Relaxed structures from a DFT study of Ru(CO)3 adsorbed on Ru(10-15)

They can include metastable forms and reference structures, such as a clean host or a free molecule. Learned potentials proposed many of the starting structures, and made any amorphous part.

A slab (C3O3Ru81), relaxed in rev-vdW-DF2 with the first 40 atoms held:
87
Lattice="12.5651 0 0 -1.1695 10.7792 0 0 0 22.5" pbc="T T F"
Ru 6.883 0.747 6
Ru 6.591 3.442 6
Ru 6.299 6.136 6
Ru 6.006 8.831 6
Ru 0.308 0.034 6.134
Ru 0.016 2.728 6.134
Ru -0.276 5.423 6.134
Ru -0.569 8.118 6.134
Ru 4.544 1.856 6.804
Ru 4.252 4.551 6.804
Ru 3.96 7.246 6.804
Ru 3.667 9.941 6.804
Ru 10.535 1.143 6.937
Ru 10.242 3.838 6.937
Ru 9.95 6.533 6.937
Ru 9.657 9.227 6.937
Ru 2.498 0.271 7.607
Ru 2.205 2.966 7.607
Ru 1.913 5.661 7.607
Ru 1.621 8.355 7.607
Ru 8.196 2.252 7.741
Ru 7.903 4.947 7.741
Ru 7.611 7.642 7.741
Ru 7.318 10.337 7.741
Ru 0.159 1.381 8.411
Ru -0.134 4.075 8.411
Ru -0.426 6.77 8.411
Ru -0.718 9.465 8.411
Ru 6.149 0.667 8.544
Ru 5.857 3.362 8.544
Ru 5.564 6.057 8.544
Ru 5.272 8.752 8.544
Ru 10.385 2.49 9.214
Ru 10.092 5.185 9.214
Ru 9.8 7.88 9.214
Ru 9.508 10.574 9.214
Ru 3.81 1.777 9.348
Ru 3.518 4.471 9.348
Ru 3.225 7.166 9.348
Ru 2.933 9.861 9.348
Ru 8.347 0.902 10.006
Ru 8.048 3.59 10.001
Ru 7.749 6.294 10.013
Ru 7.464 8.992 10.006
Ru 1.764 0.197 10.122
Ru 1.48 2.886 10.117
Ru 1.181 5.584 10.123
Ru 0.89 8.284 10.115
Ru 6 2.009 10.801
Ru 5.71 4.715 10.804
Ru 5.422 7.403 10.801
Ru 5.124 10.104 10.799
Ru 11.378 6.696 10.944
Ru 11.97 1.307 10.957
Ru 11.688 3.992 10.951
Ru 11.093 9.376 10.955
Ru 3.932 0.431 11.642
Ru 3.647 3.118 11.649
Ru 3.343 5.815 11.642
Ru 9.623 2.393 11.716
Ru 9.349 5.063 11.679
Ru 9.043 7.816 11.704
Ru 3.051 8.508 11.655
Ru 8.754 10.492 11.729
Ru 1.55 1.548 12.341
Ru 1.317 4.212 12.329
Ru 1.01 6.96 12.331
Ru 0.719 9.636 12.328
Ru 7.559 0.819 12.47
Ru 7.255 3.503 12.471
Ru 6.972 6.21 12.537
Ru 6.671 8.916 12.476
Ru 11.864 2.662 13.136
Ru 11.652 5.342 13.093
Ru 11.312 8.058 13.15
Ru 11.016 10.739 13.108
Ru 5.321 1.937 13.236
Ru 5.022 4.627 13.238
Ru 4.729 7.333 13.236
Ru 4.439 10.023 13.233
Ru 9.241 6.383 14.049
C 10.23 4.735 14.455
C 10.13 7.918 14.938
O 10.402 3.643 14.951
C 7.893 6.225 15.365
O 10.258 8.666 15.84
O 7.142 6.125 16.243

A slab (C3O3Ru81), relaxed in rev-vdW-DF2 with the first 40 atoms held:
87
Lattice="12.5651 0 0 -1.1695 10.7792 0 0 0 22.5" pbc="T T F"
Ru 6.883 0.747 6
Ru 6.591 3.442 6
Ru 6.299 6.136 6
Ru 6.006 8.831 6
Ru 0.308 0.034 6.134
Ru 0.016 2.728 6.134
Ru -0.276 5.423 6.134
Ru -0.569 8.118 6.134
Ru 4.544 1.856 6.804
Ru 4.252 4.551 6.804
Ru 3.96 7.246 6.804
Ru 3.667 9.941 6.804
Ru 10.535 1.143 6.937
Ru 10.242 3.838 6.937
Ru 9.95 6.533 6.937
Ru 9.657 9.227 6.937
Ru 2.498 0.271 7.607
Ru 2.205 2.966 7.607
Ru 1.913 5.661 7.607
Ru 1.621 8.355 7.607
Ru 8.196 2.252 7.741
Ru 7.903 4.947 7.741
Ru 7.611 7.642 7.741
Ru 7.318 10.337 7.741
Ru 0.159 1.381 8.411
Ru -0.134 4.075 8.411
Ru -0.426 6.77 8.411
Ru -0.718 9.465 8.411
Ru 6.149 0.667 8.544
Ru 5.857 3.362 8.544
Ru 5.564 6.057 8.544
Ru 5.272 8.752 8.544
Ru 10.385 2.49 9.214
Ru 10.092 5.185 9.214
Ru 9.8 7.88 9.214
Ru 9.508 10.574 9.214
Ru 3.81 1.777 9.348
Ru 3.518 4.471 9.348
Ru 3.225 7.166 9.348
Ru 2.933 9.861 9.348
Ru 8.337 0.906 9.988
Ru 8.056 3.596 10.008
Ru 7.763 6.287 10.003
Ru 7.459 8.98 9.996
Ru 1.766 0.196 10.126
Ru 1.475 2.894 10.114
Ru 1.179 5.588 10.122
Ru 0.897 8.276 10.12
Ru 5.993 2.021 10.792
Ru 5.712 4.717 10.795
Ru 5.413 7.399 10.798
Ru 5.118 10.102 10.804
Ru 11.966 1.309 10.94
Ru 11.681 3.989 10.953
Ru 11.385 6.695 10.957
Ru 11.102 9.383 10.952
Ru 3.929 0.418 11.65
Ru 9.629 2.411 11.747
Ru 3.632 3.12 11.662
Ru 9.339 5.1 11.736
Ru 3.343 5.825 11.651
Ru 9.04 7.781 11.708
Ru 3.062 8.521 11.669
Ru 8.766 10.445 11.673
Ru 1.583 1.575 12.333
Ru 1.305 4.242 12.327
Ru 0.963 6.941 12.344
Ru 0.716 9.604 12.334
Ru 7.58 0.857 12.514
Ru 7.255 3.525 12.471
Ru 6.975 6.209 12.466
Ru 6.687 8.872 12.45
Ru 11.856 2.651 13.113
Ru 11.605 5.327 13.101
Ru 11.272 8.053 13.14
Ru 11.047 10.749 13.097
Ru 5.282 1.977 13.227
Ru 5.03 4.641 13.229
Ru 4.737 7.308 13.233
Ru 4.453 10.021 13.288
Ru 9.763 0.879 14.103
C 7.921 0.227 14.458
C 9.654 10.067 14.472
O 9.87 8.967 14.939
O 5.892 10.459 15.128
C 9.985 1.817 15.739
O 10.108 2.369 16.748

A slab (C3O3Ru81), relaxed in rev-vdW-DF2 with the first 40 atoms held:
87
Lattice="12.5651 0 0 -1.1695 10.7792 0 0 0 22.5" pbc="T T F"
Ru 6.883 0.747 6
Ru 6.591 3.442 6
Ru 6.299 6.136 6
Ru 6.006 8.831 6
Ru 0.308 0.034 6.134
Ru 0.016 2.728 6.134
Ru -0.276 5.423 6.134
Ru -0.569 8.118 6.134
Ru 4.544 1.856 6.804
Ru 4.252 4.551 6.804
Ru 3.96 7.246 6.804
Ru 3.667 9.941 6.804
Ru 10.535 1.143 6.937
Ru 10.242 3.838 6.937
Ru 9.95 6.533 6.937
Ru 9.657 9.227 6.937
Ru 2.498 0.271 7.607
Ru 2.205 2.966 7.607
Ru 1.913 5.661 7.607
Ru 1.621 8.355 7.607
Ru 8.196 2.252 7.741
Ru 7.903 4.947 7.741
Ru 7.611 7.642 7.741
Ru 7.318 10.337 7.741
Ru 0.159 1.381 8.411
Ru -0.134 4.075 8.411
Ru -0.426 6.77 8.411
Ru -0.718 9.465 8.411
Ru 6.149 0.667 8.544
Ru 5.857 3.362 8.544
Ru 5.564 6.057 8.544
Ru 5.272 8.752 8.544
Ru 10.385 2.49 9.214
Ru 10.092 5.185 9.214
Ru 9.8 7.88 9.214
Ru 9.508 10.574 9.214
Ru 3.81 1.777 9.348
Ru 3.518 4.471 9.348
Ru 3.225 7.166 9.348
Ru 2.933 9.861 9.348
Ru 8.347 0.91 10.006
Ru 8.049 3.598 10.006
Ru 7.75 6.294 10.013
Ru 7.46 8.998 10.003
Ru 1.77 0.192 10.117
Ru 1.476 2.879 10.122
Ru 1.183 5.573 10.116
Ru 0.89 8.272 10.121
Ru 6.001 2.011 10.801
Ru 5.711 4.714 10.804
Ru 5.423 7.402 10.801
Ru 5.122 10.104 10.8
Ru 11.38 6.68 10.944
Ru 11.972 1.291 10.957
Ru 11.675 4 10.955
Ru 11.103 9.387 10.951
Ru 3.933 0.434 11.644
Ru 3.645 3.12 11.647
Ru 3.339 5.814 11.647
Ru 9.631 2.409 11.728
Ru 9.339 5.084 11.705
Ru 9.048 7.839 11.679
Ru 3.052 8.509 11.651
Ru 8.742 10.506 11.716
Ru 1.553 1.516 12.341
Ru 1.307 4.212 12.327
Ru 1.017 6.892 12.331
Ru 0.729 9.637 12.328
Ru 7.559 0.822 12.47
Ru 7.259 3.506 12.477
Ru 6.97 6.213 12.537
Ru 6.668 8.919 12.471
Ru 11.892 2.652 13.107
Ru 11.608 5.336 13.15
Ru 11.357 8.061 13.093
Ru 10.99 10.723 13.137
Ru 5.321 1.944 13.235
Ru 5.023 4.633 13.238
Ru 4.726 7.338 13.235
Ru 4.438 10.029 13.234
Ru 9.225 6.528 14.05
C 9.832 8.355 14.445
O 9.764 9.458 14.942
C 10.436 5.249 14.957
C 7.873 6.401 15.365
O 10.744 4.565 15.866
O 7.118 6.344 16.243

A slab (C3O3Ru81), relaxed in rev-vdW-DF2 with the first 40 atoms held:
87
Lattice="12.5651 0 0 -1.1695 10.7792 0 0 0 22.5" pbc="T T F"
Ru 6.883 0.747 6
Ru 6.591 3.442 6
Ru 6.299 6.136 6
Ru 6.006 8.831 6
Ru 0.308 0.034 6.134
Ru 0.016 2.728 6.134
Ru -0.276 5.423 6.134
Ru -0.569 8.118 6.134
Ru 4.544 1.856 6.804
Ru 4.252 4.551 6.804
Ru 3.96 7.246 6.804
Ru 3.667 9.941 6.804
Ru 10.535 1.143 6.937
Ru 10.242 3.838 6.937
Ru 9.95 6.533 6.937
Ru 9.657 9.227 6.937
Ru 2.498 0.271 7.607
Ru 2.205 2.966 7.607
Ru 1.913 5.661 7.607
Ru 1.621 8.355 7.607
Ru 8.196 2.252 7.741
Ru 7.903 4.947 7.741
Ru 7.611 7.642 7.741
Ru 7.318 10.337 7.741
Ru 0.159 1.381 8.411
Ru -0.134 4.075 8.411
Ru -0.426 6.77 8.411
Ru -0.718 9.465 8.411
Ru 6.149 0.667 8.544
Ru 5.857 3.362 8.544
Ru 5.564 6.057 8.544
Ru 5.272 8.752 8.544
Ru 10.385 2.49 9.214
Ru 10.092 5.185 9.214
Ru 9.8 7.88 9.214
Ru 9.508 10.574 9.214
Ru 3.81 1.777 9.348
Ru 3.518 4.471 9.348
Ru 3.225 7.166 9.348
Ru 2.933 9.861 9.348
Ru 8.347 0.914 10.003
Ru 8.054 3.606 10.007
Ru 7.753 6.294 9.988
Ru 7.457 8.997 9.997
Ru 1.772 0.191 10.119
Ru 1.473 2.877 10.122
Ru 1.187 5.574 10.118
Ru 0.892 8.271 10.125
Ru 6.005 2.01 10.795
Ru 5.7 4.703 10.794
Ru 5.414 7.402 10.802
Ru 5.119 10.103 10.798
Ru 11.384 6.678 10.941
Ru 11.973 1.291 10.956
Ru 11.678 3.999 10.953
Ru 11.102 9.385 10.951
Ru 3.933 0.423 11.652
Ru 9.63 2.412 11.735
Ru 3.635 3.122 11.656
Ru 9.337 5.099 11.748
Ru 3.344 5.824 11.651
Ru 9.049 7.847 11.674
Ru 3.057 8.498 11.667
Ru 8.744 10.507 11.708
Ru 1.556 1.513 12.342
Ru 1.3 4.217 12.33
Ru 1.009 6.882 12.335
Ru 0.715 9.633 12.332
Ru 7.559 0.823 12.466
Ru 7.257 3.506 12.472
Ru 7 6.182 12.513
Ru 6.68 8.941 12.451
Ru 11.892 2.674 13.101
Ru 11.561 5.343 13.113
Ru 11.343 8.039 13.096
Ru 10.985 10.718 13.14
Ru 5.324 1.938 13.228
Ru 4.999 4.593 13.231
Ru 4.436 10.047 13.232
Ru 4.743 7.338 13.287
Ru 9.138 6.623 14.102
C 7.201 6.861 14.463
C 9.831 8.407 14.466
O 9.809 9.527 14.935
O 6.245 7.205 15.136
C 9.559 5.753 15.738
O 9.798 5.239 16.746

A slab (C3O3Ru81), relaxed in rev-vdW-DF2 with the first 40 atoms held:
87
Lattice="12.5651 0 0 -1.1695 10.7792 0 0 0 22.5" pbc="T T F"
Ru 6.883 0.747 6
Ru 6.591 3.442 6
Ru 6.299 6.136 6
Ru 6.006 8.831 6
Ru 0.308 0.034 6.134
Ru 0.016 2.728 6.134
Ru -0.276 5.423 6.134
Ru -0.569 8.118 6.134
Ru 4.544 1.856 6.804
Ru 4.252 4.551 6.804
Ru 3.96 7.246 6.804
Ru 3.667 9.941 6.804
Ru 10.535 1.143 6.937
Ru 10.242 3.838 6.937
Ru 9.95 6.533 6.937
Ru 9.657 9.227 6.937
Ru 2.498 0.271 7.607
Ru 2.205 2.966 7.607
Ru 1.913 5.661 7.607
Ru 1.621 8.355 7.607
Ru 8.196 2.252 7.741
Ru 7.903 4.947 7.741
Ru 7.611 7.642 7.741
Ru 7.318 10.337 7.741
Ru 0.159 1.381 8.411
Ru -0.134 4.075 8.411
Ru -0.426 6.77 8.411
Ru -0.718 9.465 8.411
Ru 6.149 0.667 8.544
Ru 5.857 3.362 8.544
Ru 5.564 6.057 8.544
Ru 5.272 8.752 8.544
Ru 10.385 2.49 9.214
Ru 10.092 5.185 9.214
Ru 9.8 7.88 9.214
Ru 9.508 10.574 9.214
Ru 3.81 1.777 9.348
Ru 3.518 4.471 9.348
Ru 3.225 7.166 9.348
Ru 2.933 9.861 9.348
Ru 8.347 0.898 10.003
Ru 8.044 3.59 9.996
Ru 7.752 6.296 9.988
Ru 7.471 8.985 10.008
Ru 1.764 0.199 10.122
Ru 1.482 2.886 10.12
Ru 1.182 5.585 10.126
Ru 0.891 8.284 10.114
Ru 5.997 2.009 10.798
Ru 5.702 4.713 10.804
Ru 5.409 7.41 10.792
Ru 5.127 10.107 10.795
Ru 11.381 6.699 10.94
Ru 11.97 1.306 10.957
Ru 11.687 3.993 10.952
Ru 11.097 9.379 10.953
Ru 3.345 5.808 11.65
Ru 3.928 0.435 11.651
Ru 9.624 2.391 11.708
Ru 3.647 3.132 11.669
Ru 9.351 5.056 11.674
Ru 9.044 7.801 11.747
Ru 3.047 8.509 11.662
Ru 8.754 10.49 11.736
Ru 1.548 1.551 12.344
Ru 1.301 4.214 12.334
Ru 0.998 6.965 12.334
Ru 0.721 9.632 12.327
Ru 7.56 0.819 12.466
Ru 7.272 3.483 12.45
Ru 6.996 6.246 12.514
Ru 6.67 8.915 12.47
Ru 11.857 2.663 13.14
Ru 11.632 5.359 13.096
Ru 11.271 8.04 13.113
Ru 11.021 10.716 13.101
Ru 5.321 1.919 13.233
Ru 4.698 7.366 13.227
Ru 4.445 10.031 13.229
Ru 5.038 4.632 13.288
Ru 9.179 6.271 14.103
C 10.239 4.679 14.475
C 7.337 5.619 14.458
O 10.456 3.581 14.943
O 6.478 5.071 15.128
C 9.401 7.207 15.74
O 9.524 7.755 16.751
